Relaxed structures: C2/c Cu6Sn5(110) on Fm-3m PrH2(110)

2 cells of Cu6Sn5(110) on 6 of PrH2(110), with [1-12] along [001]; the film is strained by +4.4% and −2.5% in the plane and −0.5% along its normal. The learned potential PET-MAD placed the film on the substrate, for up to three pairs of terminations. DFT then relaxed up to 6 Å on each side of the interface, with the rest of the substrate held and the rest of the film rigid, and the same atoms of each slab alone.

The interface (48 Cu, 72 H, 36 Pr and 40 Sn atoms), relaxed in r2SCAN+rVV10:
196
Lattice="0 11.0831 0 -11.7554 -5.5415 0 0 0 35.84" pbc="T T F"
H -7.841 -1.44 6.523
H -3.922 -1.44 6.523
H -7.837 1.442 6.513
H -3.919 1.442 6.513
H -0.001 1.442 6.513
H -7.841 4.101 6.523
H -3.922 4.101 6.523
H -0.004 4.101 6.523
H -7.837 6.984 6.513
H -3.919 6.984 6.513
H -0.001 6.983 6.513
H -0.004 9.643 6.523
Pr -9.795 -2.765 6.758
Pr -5.876 -2.765 6.758
Pr -9.795 2.776 6.758
Pr -5.876 2.776 6.758
Pr -1.958 2.776 6.758
Pr -1.958 8.318 6.758
Pr -7.841 0.002 8.546
Pr -3.923 0.002 8.546
Pr -0.004 0.002 8.546
Pr -7.841 5.543 8.546
Pr -3.923 5.543 8.546
Pr -0.004 5.543 8.546
H -9.805 -4.148 8.581
H -9.802 -1.389 8.579
H -5.884 -1.389 8.579
H -9.805 1.394 8.581
H -5.886 1.394 8.581
H -1.968 1.394 8.581
H -9.802 4.153 8.579
H -5.884 4.153 8.579
H -1.965 4.153 8.579
H -5.886 6.935 8.581
H -1.968 6.935 8.581
H -1.965 9.694 8.579
Pr -9.797 -2.769 10.596
Pr -5.879 -2.769 10.596
H -7.843 -1.352 10.59
H -3.925 -1.351 10.59
H -7.841 1.354 10.589
H -3.923 1.355 10.589
H -0.004 1.355 10.589
Pr -9.797 2.773 10.596
Pr -5.879 2.773 10.596
Pr -1.961 2.773 10.596
H -7.843 4.19 10.59
H -3.925 4.19 10.59
H -0.006 4.19 10.59
H -7.841 6.896 10.589
H -3.923 6.896 10.589
H -0.004 6.896 10.589
Pr -1.961 8.314 10.596
H -0.006 9.732 10.59
H -9.804 -4.162 12.537
H -9.792 -1.406 12.474
H -5.893 -1.33 12.477
Pr -11.722 -0.012 12.526
Pr -3.955 0.03 12.526
Pr -0.015 0.01 12.496
H -9.795 1.401 12.491
H -9.801 4.186 12.518
Pr -7.827 5.531 12.493
Pr -3.92 5.516 12.48
H -5.878 6.882 12.504
H -1.942 6.868 12.49
H -1.972 9.747 12.51
Pr -7.855 0.016 12.558
H -5.897 1.433 12.602
H -1.973 1.422 12.613
H -5.879 4.125 12.614
H -1.95 4.128 12.584
Pr -5.872 -2.736 14.387
Pr -9.773 2.8 14.42
H -3.921 6.977 14.385
Pr -1.919 8.287 14.418
H -11.754 -4.174 14.54
Pr -9.857 -2.722 14.47
H -7.821 -1.491 14.466
H -3.875 -1.404 14.488
H -7.81 4.14 14.519
H -0.033 4.096 14.5
H -3.969 4.188 14.501
H -0.001 6.918 14.526
H -7.87 6.954 14.48
H -0.051 9.689 14.5
H -9.733 -0.061 14.604
H -3.965 1.328 14.606
H -7.782 1.387 14.604
Pr -5.837 2.779 14.701
Pr -2.014 2.804 14.674
H -9.848 5.118 15.235
H -1.975 5.037 15.31
H -2.017 0.852 15.814
H -5.907 4.654 15.957
H -5.861 -1.372 16.244
H -6.011 6.933 16.179
H -1.869 7.01 16.327
H -1.886 9.635 16.279
Pr -7.807 -0.223 16.44
H -5.825 1.091 16.416
Pr -3.953 5.896 16.447
H -9.82 -1.479 16.467
Pr -0.004 5.499 16.478
Pr -7.916 5.671 16.511
Pr -0.072 11.047 16.506
H -9.852 -3.914 16.553
Pr -3.854 -0.303 16.597
Sn -9.57 2.359 17.526
Cu -10.161 -2.644 17.605
Sn -3.489 3.242 17.826
Cu -5.554 1.653 17.932
Cu -0.904 2.62 17.917
Sn -4.501 8.113 18.78
Sn -7.044 3.567 18.858
Cu -11.602 2.962 19.034
Sn -1.577 6.58 18.995
Cu -2.752 1.204 19.062
Sn -9.995 5.22 19.091
Cu -5.95 5.889 19.099
Cu -8.873 -1.115 19.19
Cu -7.558 1.006 19.22
Sn -7.984 -3.539 19.472
Sn -1.991 9.89 19.569
Cu -3.665 5.378 19.897
Sn -11.254 -1.824 20.01
Cu -6.511 -1.298 19.975
Cu -0.498 1.22 20.003
Cu -9.381 2.765 20.185
Sn -5.072 0.861 20.387
Sn -2.681 3.019 21.028
Cu -11.461 4.521 21.108
Cu -5.656 7.406 21.06
Cu -10.086 -4.257 21.205
Cu -4.218 -1.616 21.152
Sn -8.781 0.366 21.347
Cu -7.158 2.563 21.342
Cu -1.386 5.321 21.304
Sn -5.692 4.749 21.55
Sn -11.564 1.899 21.554
Cu -7.771 6.758 22.197
Sn -3.198 7.112 22.205
Sn -9.008 4.404 22.288
Cu -1.915 9.5 22.259
Cu -10.922 -0.515 22.56
Cu -4.934 2.394 22.569
Sn -6.608 -1.888 22.708
Sn -0.707 0.852 22.693
Sn -9.809 -2.899 23.376
Sn -3.932 -0.128 23.376
Cu -11.406 3.826 23.505
Cu -5.528 6.597 23.505
Cu -8.626 -0.449 23.802
Cu -2.748 2.322 23.802
Sn -7.366 1.879 23.856
Sn -1.488 4.649 23.856
Sn -10.665 1.502 24.639
Sn -4.787 4.273 24.639
Sn -7.699 5.915 24.805
Sn -1.821 8.686 24.805
Cu -6.306 -0.426 24.919
Cu -0.428 2.345 24.919
Cu -9.212 3.627 24.897
Cu -3.334 6.398 24.897
Cu -10.828 -1.088 25.072
Cu -4.95 1.682 25.072
Sn -11.397 5.385 25.636
Sn -5.519 8.156 25.636
Cu -9.917 -3.513 26.018
Cu -4.04 -0.742 26.018
Cu -7 3.474 26.069
Cu -1.122 6.245 26.069
Sn -8.42 -1.295 26.321
Sn -2.542 1.476 26.321
Cu -9.051 5.253 26.838
Cu -3.173 8.023 26.838
Cu -10.607 0.46 27.147
Cu -4.729 3.231 27.147
Cu -7.6 7.339 27.096
Cu -1.723 10.11 27.096
Sn -5.878 0.868 27.47
Sn 0 3.639 27.47
Sn -9.249 2.684 27.614
Sn -3.371 5.455 27.614
Cu -8.294 0.358 28.241
Cu -2.417 3.129 28.241
Cu -11.191 4.714 28.24
Sn -6.486 5.056 28.226
Cu -5.313 7.484 28.24
Sn -0.608 7.827 28.226
Sn -9.852 -3.939 28.795
Sn -3.974 -1.168 28.795
Sn -7.307 -1.983 29.144
Sn -1.429 0.788 29.144
Cu -8.862 4.731 29.2
Cu -2.984 7.502 29.2

The strained slab of C2/c Cu6Sn5(110) alone (48 Cu and 40 Sn atoms), relaxed in r2SCAN+rVV10:
88
Lattice="0 11.0831 0 -11.7554 -5.5415 0 0 0 25.6" pbc="T T F"
Sn -3.938 4.047 7.166
Sn -9.966 0.921 7.435
Cu -5.424 1.998 7.435
Sn -10.325 5.067 7.857
Sn -7.365 3.69 7.982
Sn -1.454 6.412 8.019
Sn -4.301 8.05 8.008
Cu -10.151 -3.486 8.134
Cu -5.742 5.712 8.242
Cu -8.747 -1.257 8.341
Cu -2.988 1.714 8.271
Cu -11.715 2.921 8.297
Cu -7.449 1.007 8.386
Cu -1.655 3.841 8.375
Sn -2.033 -0.778 8.821
Sn -7.709 7.385 8.769
Cu -0.646 1.569 9.234
Cu -6.502 -1.36 9.337
Cu -9.458 2.8 9.369
Cu -3.593 5.602 9.422
Sn -11.086 -1.556 9.461
Sn -5.067 0.816 9.656
Cu -11.46 4.567 10.26
Cu -5.526 7.314 10.299
Cu -10.119 -4.396 10.423
Cu -4.181 -1.61 10.374
Sn -8.698 0.328 10.519
Cu -7.202 2.557 10.538
Sn -2.869 3.113 10.52
Cu -1.351 5.363 10.578
Sn -11.65 1.97 10.783
Sn -5.774 4.702 10.753
Sn -9.04 4.387 11.483
Cu -7.773 6.728 11.46
Sn -3.144 7.189 11.513
Cu -1.887 9.542 11.488
Cu -10.869 -0.416 11.857
Sn -0.719 0.851 11.894
Cu -5.009 2.348 11.851
Sn -6.594 -1.99 11.965
Sn -9.8 -2.908 12.62
Sn -3.922 -0.138 12.62
Cu -11.396 3.816 12.75
Cu -5.519 6.587 12.75
Cu -8.617 -0.459 13.046
Cu -2.739 2.312 13.046
Sn -7.356 1.869 13.1
Sn -1.479 4.64 13.1
Sn -10.655 1.493 13.883
Sn -4.778 4.263 13.883
Sn -7.69 5.905 14.049
Sn -1.812 8.676 14.049
Cu -9.202 3.617 14.141
Cu -3.325 6.388 14.141
Cu -6.296 -0.436 14.163
Cu -0.419 2.335 14.163
Cu -10.818 -1.098 14.316
Cu -4.941 1.673 14.316
Sn -11.387 5.375 14.88
Sn -5.51 8.146 14.88
Cu -9.908 -3.523 15.262
Cu -4.03 -0.752 15.262
Cu -6.99 3.464 15.313
Cu -1.112 6.235 15.313
Sn -8.41 -1.305 15.566
Sn -2.532 1.466 15.566
Cu -9.041 5.243 16.083
Cu -3.163 8.014 16.083
Cu -7.591 7.33 16.341
Cu -1.713 10.1 16.341
Cu -10.597 0.45 16.391
Cu -4.72 3.221 16.391
Sn -11.746 -1.912 16.714
Sn -5.868 0.859 16.714
Sn -9.239 2.675 16.858
Sn -3.362 5.446 16.858
Cu -8.285 0.348 17.485
Cu -2.407 3.119 17.485
Cu -11.181 4.704 17.484
Sn -6.477 5.046 17.471
Cu -5.303 7.475 17.484
Sn -0.599 7.817 17.471
Sn -9.843 -3.948 18.039
Sn -3.965 -1.178 18.039
Sn -7.298 -1.993 18.389
Sn -1.42 0.778 18.389
Cu -8.852 4.721 18.444
Cu -2.974 7.492 18.444

The interface (48 Cu, 72 H, 36 Pr and 40 Sn atoms), relaxed in r2SCAN+rVV10:
196
Lattice="0 11.0831 0 -11.7554 -5.5415 0 0 0 35.84" pbc="T T F"
H -7.841 -1.44 6.511
H -3.922 -1.44 6.511
H -7.837 1.442 6.502
H -3.919 1.442 6.502
H -0.001 1.442 6.502
H -7.841 4.101 6.511
H -3.922 4.101 6.511
H -0.004 4.101 6.511
H -7.837 6.984 6.502
H -3.919 6.984 6.502
H -0.001 6.983 6.502
H -0.004 9.643 6.511
Pr -9.795 -2.765 6.747
Pr -5.876 -2.765 6.747
Pr -9.795 2.776 6.747
Pr -5.876 2.776 6.747
Pr -1.958 2.776 6.747
Pr -1.958 8.318 6.747
Pr -7.841 0.002 8.535
Pr -3.923 0.002 8.535
Pr -0.004 0.002 8.535
Pr -7.841 5.543 8.535
Pr -3.923 5.543 8.535
Pr -0.004 5.543 8.535
H -9.805 -4.148 8.57
H -9.802 -1.389 8.568
H -5.884 -1.389 8.568
H -9.805 1.394 8.57
H -5.886 1.394 8.57
H -1.968 1.394 8.57
H -9.802 4.153 8.568
H -5.884 4.153 8.568
H -1.965 4.153 8.568
H -5.886 6.935 8.57
H -1.968 6.935 8.57
H -1.965 9.694 8.568
Pr -9.797 -2.769 10.585
Pr -5.879 -2.769 10.585
H -7.843 -1.352 10.579
H -3.925 -1.351 10.579
H -7.841 1.354 10.578
H -3.923 1.355 10.578
H -0.004 1.355 10.578
Pr -9.797 2.773 10.585
Pr -5.879 2.773 10.585
Pr -1.961 2.773 10.585
H -7.843 4.19 10.579
H -3.925 4.19 10.579
H -0.006 4.19 10.579
H -7.841 6.896 10.578
H -3.923 6.896 10.578
H -0.004 6.896 10.578
Pr -1.961 8.314 10.585
H -0.006 9.732 10.579
H -1.952 4.211 12.446
Pr -7.826 -0.007 12.475
Pr -3.869 -0.034 12.506
H -5.849 1.341 12.5
H -1.952 1.373 12.451
H -9.806 4.191 12.538
H -5.869 4.201 12.495
Pr -7.839 5.553 12.511
Pr -3.912 5.569 12.501
Pr 0.001 5.559 12.515
H -1.941 9.634 12.502
H -9.811 -4.141 12.59
H -9.799 -1.385 12.578
H -5.867 -1.399 12.564
Pr -0.026 -0.005 12.583
H -9.796 1.378 12.553
H -5.874 6.943 12.564
H -1.96 6.99 12.591
Pr -1.927 2.83 14.321
H -7.853 1.431 14.421
H -3.923 1.411 14.421
Pr -5.856 2.784 14.433
H -3.959 -1.525 14.482
H -11.709 -1.424 14.525
H -7.84 -1.335 14.491
Pr -9.814 2.814 14.518
H -3.968 4.125 14.454
H -7.834 4.162 14.531
H -3.922 6.963 14.547
H -11.725 -4.144 14.63
Pr -9.754 -2.761 14.645
Pr -5.963 -2.798 14.596
H -2.017 -0.156 14.562
H -7.854 6.824 14.605
H -0.007 6.927 14.583
Pr -1.921 8.38 14.581
H -11.698 4.211 14.658
H -1.998 5.177 14.919
H -5.868 -1 15.938
H -9.822 -0.876 15.869
H -5.754 1.27 16.132
H -9.682 -4.432 16.197
H -5.904 6.639 16.205
Pr -3.849 -0.025 16.277
H -9.954 1.324 16.258
H -5.881 4.171 16.271
H -9.845 4.261 16.318
Pr -7.829 0.235 16.445
Pr -3.953 5.469 16.4
H -2.044 6.943 16.438
Pr -0.125 5.564 16.571
Pr -7.841 5.351 16.659
Pr -11.614 -5.432 16.792
H -1.653 9.574 16.971
Sn -2.23 2.581 17.346
Sn -7.88 -2.393 18.034
Sn -11.048 -2.68 18.504
Cu -1.22 9.172 18.551
Sn -5.407 0.133 18.84
Sn -8.759 2.181 18.871
Cu -9.895 -0.323 19.037
Cu -4.135 2.518 19.093
Cu -6.836 6.647 19.144
Sn -2.69 4.897 19.232
Sn -5.856 4.421 19.722
Sn -9.364 6.169 19.698
Sn -0.056 7.131 19.692
Sn -3.49 9.074 19.827
Cu -10.586 3.88 19.934
Cu -7.656 -0.276 20.012
Cu -1.706 2.443 20.015
Cu -4.564 6.688 20.171
Cu -6.348 1.998 20.322
Cu -0.249 4.586 20.273
Sn -0.998 -0.091 20.561
Sn -6.775 -2.669 20.962
Cu -8.274 3.582 21.132
Cu -11.22 -3.317 21.183
Cu -5.402 -0.444 21.352
Cu -2.344 6.383 21.355
Sn -9.683 -1.064 21.608
Sn -3.818 1.726 21.584
Cu -10.332 5.409 22.065
Cu -4.354 8.193 22.199
Cu -8.934 -3.575 22.27
Cu -3.022 -0.746 22.277
Cu -0.096 6.187 22.335
Sn -7.514 1.146 22.423
Cu -6.045 3.458 22.385
Sn -1.571 3.867 22.4
Sn -10.468 2.835 22.532
Sn -4.581 5.581 22.63
Sn -7.891 5.208 23.329
Cu -0.691 10.357 23.308
Sn -1.95 8.036 23.387
Cu -6.588 7.537 23.454
Cu -9.689 0.494 23.721
Cu -3.811 3.264 23.721
Sn -11.287 -3.864 23.848
Sn -5.409 -1.093 23.848
Sn -8.613 -2.04 24.502
Sn -2.736 0.731 24.502
Cu -10.206 4.721 24.633
Cu -4.328 7.492 24.633
Cu -7.435 0.363 24.975
Sn -6.177 2.697 24.977
Cu -1.557 3.134 24.975
Sn -0.299 5.467 24.977
Sn -9.436 2.37 25.74
Sn -3.558 5.141 25.74
Sn -6.473 6.664 25.945
Sn -0.596 9.435 25.945
Cu -10.989 -2.34 26.04
Cu -5.111 0.43 26.04
Cu -8.004 4.492 25.974
Cu -2.127 7.263 25.974
Cu -9.613 -0.213 26.163
Cu -3.735 2.558 26.163
Sn -10.19 -4.775 26.777
Sn -4.313 -2.004 26.777
Cu -11.617 1.421 27.126
Cu -5.739 4.191 27.126
Cu -8.691 -2.655 27.171
Cu -2.814 0.116 27.171
Sn -7.219 -0.513 27.573
Sn -1.341 2.257 27.573
Cu -7.878 6.169 28.073
Cu -2 8.94 28.073
Cu -6.398 -2.943 28.153
Cu -0.52 -0.173 28.153
Cu -9.378 1.384 28.249
Cu -3.5 4.155 28.249
Sn -10.457 -1.05 28.514
Sn -4.579 1.721 28.514
Sn -7.986 3.657 28.638
Sn -2.109 6.428 28.638
Cu -7.016 1.432 29.1
Cu -1.139 4.203 29.1
Cu -9.972 5.222 29.074
Cu -4.094 7.992 29.074
Sn -11.341 3.049 29.246
Sn -5.463 5.82 29.246

The strained slab of C2/c Cu6Sn5(110) alone (48 Cu and 40 Sn atoms), relaxed in r2SCAN+rVV10:
88
Lattice="0 11.0831 0 -11.7554 -5.5415 0 0 0 25.6" pbc="T T F"
Sn -7.767 -2.012 7.203
Sn -1.891 0.758 7.203
Sn -11.212 -2.787 7.624
Sn -5.335 -0.015 7.624
Cu -9.894 -0.48 8.154
Sn -8.742 1.958 8.198
Cu -4.017 2.292 8.154
Sn -2.862 4.729 8.193
Cu -6.923 6.672 8.153
Cu -1.047 9.442 8.152
Sn -5.927 4.38 8.854
Sn -9.351 6.233 8.909
Sn -0.052 7.15 8.853
Sn -3.475 9.005 8.909
Cu -7.617 -0.279 9.245
Cu -1.739 2.492 9.244
Cu -10.505 3.866 9.226
Cu -4.624 6.637 9.226
Cu -6.24 1.879 9.319
Cu -0.362 4.648 9.319
Sn -6.799 -2.711 10.03
Sn -0.921 0.058 10.03
Cu -11.207 -3.24 10.343
Cu -5.33 -0.467 10.343
Cu -8.225 3.603 10.267
Cu -2.347 6.367 10.27
Sn -9.746 -1.048 10.717
Sn -3.868 1.724 10.717
Cu -10.266 5.389 11.293
Cu -4.388 8.16 11.292
Cu -8.928 -3.555 11.443
Cu -3.05 -0.784 11.443
Sn -7.491 1.14 11.509
Cu -6.027 3.405 11.494
Sn -1.612 3.909 11.509
Cu -0.149 6.175 11.494
Sn -10.423 2.766 11.666
Sn -4.545 5.536 11.667
Sn -7.847 5.213 12.464
Sn -1.97 7.983 12.463
Cu -6.573 7.546 12.55
Cu -0.695 10.316 12.55
Cu -9.682 0.485 12.849
Cu -3.805 3.255 12.849
Sn -11.28 -3.873 12.976
Sn -5.402 -1.102 12.976
Sn -8.607 -2.049 13.63
Sn -2.729 0.722 13.63
Cu -10.199 4.712 13.761
Cu -4.322 7.483 13.761
Cu -7.428 0.354 14.102
Sn -6.171 2.688 14.105
Cu -1.551 3.125 14.102
Sn -0.293 5.458 14.105
Sn -9.43 2.361 14.868
Sn -3.552 5.132 14.868
Cu -7.998 4.483 15.102
Sn -6.467 6.655 15.073
Cu -2.12 7.254 15.102
Sn -0.589 9.425 15.073
Cu -10.982 -2.35 15.168
Cu -5.105 0.421 15.168
Cu -9.606 -0.222 15.291
Cu -3.729 2.549 15.291
Sn -10.184 -4.784 15.905
Sn -4.306 -2.013 15.905
Cu -8.685 -2.664 16.299
Cu -2.807 0.107 16.299
Cu -11.61 1.411 16.254
Cu -5.733 4.182 16.254
Sn -7.212 -0.522 16.701
Sn -1.335 2.248 16.701
Cu -7.872 6.16 17.201
Cu -1.994 8.93 17.201
Cu -6.391 -2.953 17.281
Cu -0.514 -0.182 17.281
Cu -9.371 1.375 17.377
Cu -3.494 4.146 17.377
Sn -10.45 -1.059 17.642
Sn -4.572 1.712 17.642
Sn -7.98 3.648 17.766
Sn -2.102 6.419 17.766
Cu -7.01 1.423 18.228
Cu -1.132 4.194 18.228
Cu -9.965 5.213 18.202
Cu -4.087 7.983 18.202
Sn -11.335 3.04 18.374
Sn -5.457 5.811 18.374
